Relaxed structures: Nb2Co7

Hydrostatic pressure was applied to Nb2Co7. The atoms and the lattice relaxed at each pressure.

Nb2Co7 (C2/m), at 5 GPa, spin-polarized, relaxed in PBEsol (VASP):
{"group": "C2/m", "cell": {"a": 4.48, "b": 7.905, "c": 6.021, "beta": 106.35}, "sites": [["Co", "2a", 0, 0, 0], ["Co", "4e", 0.25, 0.25, 0], ["Co", "8j", 0.1302, 0.1632, 0.3484], ["Nb", "4i", 0.1019, 0.5, 0.2638]]}

Nb2Co7 (C2/m), at 10 GPa, spin-polarized, relaxed in PBEsol (VASP):
{"group": "C2/m", "cell": {"a": 4.458, "b": 7.849, "c": 5.976, "beta": 106.21}, "sites": [["Co", "2a", 0, 0, 0], ["Co", "4e", 0.25, 0.25, 0], ["Co", "8j", 0.1289, 0.1633, 0.3484], ["Nb", "4i", 0.1005, 0.5, 0.2642]]}

Nb2Co7 (C2/m), at 15 GPa, spin-polarized, relaxed in PBEsol (VASP) (doubtful):
{"group": "C2/m", "cell": {"a": 4.438, "b": 7.794, "c": 5.936, "beta": 106.14}, "sites": [["Co", "2a", 0, 0, 0], ["Co", "4e", 0.25, 0.25, 0], ["Co", "8j", 0.128, 0.1634, 0.3484], ["Nb", "4i", 0.0993, 0.5, 0.2647]]}
